Relaxed structures: RuAgSn4

One point defect at a time was put into RuAgSn4: Ag-on-Ru antisite; Ag-on-Sn antisite (site 1 of 2); Ru interstitial. The perfect cell has 24 atoms. Its lattice was held, and the atoms relaxed.

A neutral Ag-on-Ru antisite in RuAgSn4 (Fmmm), 24-atom cell, relaxed in r2SCAN:
{"group": "C222", "cell": {"a": 9.462, "b": 11.466, "c": 9.462}, "sites": [["Ag", "2c", 0, 0.5, 0.5], ["Ag", "4g", 0, 0.2497, 0], ["Ag", "4h", 0, 0.2572, 0.5], ["Ru", "2a", 0, 0, 0], ["Ru", "2b", 0, 0.5, 0], ["Ru", "2d", 0, 0, 0.5], ["Sn", "8l", 0.0911, 0.1111, 0.2487], ["Sn", "8l", 0.0982, 0.3853, 0.2399], ["Sn", "8l", 0.2388, 0.1153, 0.596], ["Sn", "8l", 0.2485, 0.1113, 0.9071]]}

A neutral Ag-on-Ru antisite in RuAgSn4 (Fmmm), 24-atom cell, relaxed in PBEsol:
{"group": "C222", "cell": {"a": 9.382, "b": 11.402, "c": 9.381}, "sites": [["Ag", "2c", 0, 0.5, 0.5], ["Ag", "4g", 0, 0.2497, 0], ["Ag", "4h", 0, 0.2565, 0.5], ["Ru", "2a", 0, 0, 0], ["Ru", "2b", 0, 0.5, 0], ["Ru", "2d", 0, 0, 0.5], ["Sn", "8l", 0.0907, 0.1117, 0.249], ["Sn", "8l", 0.0975, 0.3847, 0.241], ["Sn", "8l", 0.2399, 0.1157, 0.5955], ["Sn", "8l", 0.2488, 0.112, 0.9077]]}

A neutral Ag-on-Sn antisite (site 1 of 2) in RuAgSn4 (Fmmm), 24-atom cell, relaxed in r2SCAN:
24
Lattice="3.3454 -3.3454 -5.7332 3.3454 -3.3454 5.7332 -6.6908 -6.6908 0" pbc="T T T"
Ag -0.037 -6.684 -5.679
Sn -1.043 -8.939 -4.147
Sn 1.033 -4.435 -4.111
Ru 3.347 -3.36 -2.852
Ru 0.084 -6.734 -2.805
Sn -2.276 -7.696 -1.681
Sn -1.123 -4.469 -1.71
Sn -1.028 -11.064 -1.622
Sn 2.313 -5.643 -1.57
Sn 1.013 -2.333 -1.607
Sn 1.061 -8.975 -1.516
Ag -3.35 -9.996 0.002
Ag -6.651 -6.696 0.002
Ag 0.007 -6.728 0.054
Ag 1.034 -9.002 1.481
Sn -1.07 -11.106 1.606
Sn -2.248 -7.733 1.586
Sn 2.256 -5.658 1.622
Sn -1.048 -4.394 1.586
Sn 1.049 -2.296 1.604
Ru -0.043 -6.607 2.928
Ru 3.331 -3.344 2.881
Sn -1.005 -8.967 4.052
Sn 1.048 -4.378 4.163

A neutral Ag-on-Sn antisite (site 1 of 2) in RuAgSn4 (Fmmm), 24-atom cell, relaxed in PBEsol:
24
Lattice="3.3169 -3.3169 -5.7009 3.3169 -3.3169 5.7009 -6.6333 -6.6333 0" pbc="T T T"
Ag -0.024 -6.628 -5.649
Sn -1.042 -8.863 -4.132
Sn 1.026 -4.396 -4.106
Ru 0.072 -6.677 -2.794
Ru 3.317 -3.329 -2.842
Sn -1.118 -4.435 -1.689
Sn -1.025 -10.976 -1.604
Sn -2.258 -7.642 -1.642
Sn 2.286 -5.592 -1.558
Sn 1.013 -2.304 -1.601
Sn 1.056 -8.895 -1.471
Ag -3.318 -9.929 0
Ag -6.612 -6.635 0
Ag 0.006 -6.658 0.052
Ag 1.04 -8.91 1.489
Sn -1.026 -10.977 1.571
Sn -2.229 -7.676 1.569
Sn 2.238 -5.608 1.595
Sn -1.049 -4.366 1.573
Sn 1.042 -2.275 1.574
Ru -0.043 -6.562 2.907
Ru 3.305 -3.317 2.859
Sn -1.009 -8.892 4.059
Sn 1.042 -4.348 4.143

A neutral Ru interstitial in RuAgSn4 (Fmmm), 24-atom cell, relaxed in r2SCAN:
{"group": "Amm2", "cell": {"a": 9.462, "b": 11.466, "c": 9.462}, "sites": [["Ag", "4c", 0.2519, 0, 0.5012], ["Ag", "4c", 0.2664, 0, 0.9902], ["Ru", "2a", 0, 0, 0.1278], ["Ru", "8f", 0.2542, 0.2465, 0.4993], ["Sn", "4d", 0, 0.1326, 0.5977], ["Sn", "4d", 0, 0.1502, 0.9112], ["Sn", "4e", 0.5, 0.136, 0.4033], ["Sn", "4e", 0.5, 0.1421, 0.0921], ["Sn", "8f", 0.1686, 0.1486, 0.2504], ["Sn", "8f", 0.3465, 0.1359, 0.7491]]}

A neutral Ru interstitial in RuAgSn4 (Fmmm), 24-atom cell, relaxed in PBEsol:
{"group": "Amm2", "cell": {"a": 9.381, "b": 11.402, "c": 9.382}, "sites": [["Ag", "4c", 0.2519, 0, 0.5024], ["Ag", "4c", 0.2659, 0, 0.9901], ["Ru", "2a", 0, 0, 0.1264], ["Ru", "8f", 0.2538, 0.2471, 0.4996], ["Sn", "4d", 0, 0.1333, 0.5956], ["Sn", "4d", 0, 0.1486, 0.9085], ["Sn", "4e", 0.5, 0.1359, 0.4048], ["Sn", "4e", 0.5, 0.1407, 0.0923], ["Sn", "8f", 0.1698, 0.1466, 0.2513], ["Sn", "8f", 0.3458, 0.1356, 0.7492]]}
